Relaxed structures from a DFT study of interstitial O in amorphous In-Ga oxide (In:Ga = 1:5)

They can include metastable forms and reference structures, such as a clean host or a free molecule. Learned potentials proposed many of the starting structures, and made any amorphous part.

A periodic cell (Ga60In12O109, charge -2), relaxed in HSE06:
181
Lattice="12.9709 0 0 0 12.9709 0 0 0 12.9709" pbc="T T T"
O 8.376 0.27 0.006
O 7.531 8.277 0.114
Ga 6.507 12.846 0.065
Ga 3.975 1.26 0.347
O 6.238 5.232 0.338
O 9.3 10.681 0.291
Ga 0.228 3.108 0.366
O 12.851 6.24 0.421
Ga 11.827 7.758 0.382
O 12.762 9.351 0.388
O 2.498 7.56 0.494
Ga 9.076 1.936 0.575
Ga 4.687 6.253 0.576
O 0.034 11.842 0.593
O 2.841 12.885 0.577
O 10.187 5.407 0.668
Ga 1.12 0.336 0.75
O 1.673 4.225 0.827
O 7.985 3.311 1.1
In 5.912 3.386 1.47
Ga 4.953 10.995 1.529
O 11.952 3.676 1.585
O 5.426 12.811 1.697
O 3.264 10.39 1.804
O 0.439 1.635 1.853
O 3.867 2.319 1.896
Ga 11.851 5.52 1.962
Ga 0.064 10.441 1.97
O 4.363 4.904 2.143
O 5.069 7.381 2.096
O 11.224 7.42 2.105
Ga 9.648 10.676 2.108
O 9.945 1.698 2.185
Ga 2.809 3.809 2.25
In 8.889 4.828 2.179
In 7.02 8.298 2.217
In 2.931 8.37 2.462
Ga 11.766 2.106 2.624
O 6.296 10.236 2.627
O 8.266 6.712 2.763
O 8.926 9.17 2.812
O 11.354 10.652 2.793
O 0.906 9 2.912
O 8.732 12.023 3.021
O 1.017 11.682 3.069
O 0.295 6.001 3.216
O 6.246 2.38 3.254
O 11.497 0.417 3.531
In 4.874 0.887 3.473
O 10.582 5.19 3.484
Ga 9.842 7.623 3.491
Ga 4.768 6.275 3.648
Ga 9.664 0.513 3.733
O 2.976 6.701 3.721
Ga 2.663 10.978 3.651
Ga 12.895 7.702 3.796
Ga 7.229 11.227 3.859
O 2.124 3.914 3.991
O 7.74 4.505 3.984
O 3.814 9.5 4.043
Ga 0.145 12.89 4.149
O 12.115 2.853 4.324
O 3.532 12.485 4.262
O 11.329 8.286 4.487
Ga 1.608 5.74 4.62
O 6.248 7.418 4.575
O 6.3 12.62 4.644
O 1.316 1.178 4.666
Ga 7.265 2.904 4.652
O 8.732 1.737 4.777
Ga 11.325 4.38 4.927
Ga 7.58 6.125 4.866
In 11.41 10.266 4.886
O 3.924 2.045 5.054
Ga 0.851 2.915 5.133
O 5.019 5.118 5.068
O 9.148 7.072 5.237
O 7.748 10.264 5.327
Ga 3.834 3.776 5.55
O 0.807 7.271 5.493
O 1.999 10.49 5.515
O 12.419 11.921 5.599
Ga 2.892 0.593 5.685
O 0.027 4.77 5.705
O 9.644 12.525 5.731
Ga 3.631 9.671 5.84
O 2.595 5.147 6.206
O 6.762 2.257 6.337
In 6.653 8.796 6.333
Ga 5.732 12.085 6.344
Ga 8.181 0.899 6.372
O 10.343 4.239 6.53
O 10.198 9.88 6.504
O 5.194 10.326 6.491
O 7.784 5.486 6.639
O 3.219 8.115 6.671
O 12.758 9.487 6.665
Ga 8.726 11.007 6.844
O 1.556 2.653 6.877
Ga 9.564 6.07 6.857
Ga 1.399 8.498 6.912
Ga 0.917 11.187 6.941
Ga 11.124 12.697 6.915
O 4.356 0.117 6.98
In 4.203 6.314 6.986
O 11.29 6.81 7.045
O 1.791 12.821 6.954
O 11.691 1.505 7.082
Ga 12.921 5.959 7.162
O 7.353 12.423 7.216
Ga 11.254 8.62 7.334
O 4.419 3.808 7.391
O 5.885 7.33 7.59
Ga 10.487 2.758 7.651
O 9.041 1.554 7.889
Ga 5.895 2.843 7.888
O 7.799 9.757 7.941
In 0.615 1.12 8.076
O 1.851 10.042 8.129
O 12.547 12.072 8.107
In 2.287 4.098 8.188
O 0.853 7.258 8.191
O 9.921 11.933 8.28
O 0.149 4.737 8.586
In 7.182 6.071 8.593
O 9.155 6.726 8.642
Ga 3.901 0.21 8.776
O 7.149 3.935 8.787
O 3.296 5.857 8.856
O 5.203 1.586 9.109
O 11.106 8.856 9.162
Ga 8.923 0.263 9.377
O 2.325 0.924 9.381
O 10.323 3.168 9.463
In 11.585 10.898 9.464
Ga 2.026 6.928 9.592
O 3.909 11.52 9.59
Ga 7.712 10.085 9.703
O 12.888 1.853 9.877
Ga 8.488 3.22 9.856
Ga 2.368 10.331 9.908
Ga 10.129 7.512 10.11
O 2.245 3.651 10.209
O 7.753 1.598 10.3
Ga 12.656 5.108 10.341
O 2.616 8.443 10.359
O 8.313 11.697 10.418
O 6.091 9.691 10.519
O 0.601 10.728 10.541
O 10.966 5.864 10.642
O 6.642 6.52 10.597
O 10.304 0.478 10.664
O 8.604 8.73 10.651
Ga 1.687 1.923 10.788
Ga 11.313 2.096 10.799
Ga 5.926 1.728 10.851
O 5.548 3.672 10.99
O 1.081 6.153 10.996
O 8.511 4.458 11.237
Ga 4.949 11.123 11.188
Ga 3.722 3.912 11.296
O 5.615 12.907 11.336
O 11.035 11.039 11.428
Ga 6.471 8.146 11.525
Ga 6.78 4.966 11.591
O 12.266 3.848 11.665
O 3.369 2.166 11.837
O 3.318 10.365 11.751
Ga 9.508 12.095 11.862
Ga 10.336 4.597 12.03
O 10.567 8.053 12.067
Ga 3.273 8.58 12.088
Ga 12.727 10.735 12.138
O 0.691 1.589 12.329
O 10.211 2.639 12.271
O 3.485 5.4 12.334
O 4.895 7.785 12.393
Ga 9.083 9.021 12.46
Ga 1.643 5.949 12.83
O 5.822 1.786 12.949
O 5.887 11.002 12.908
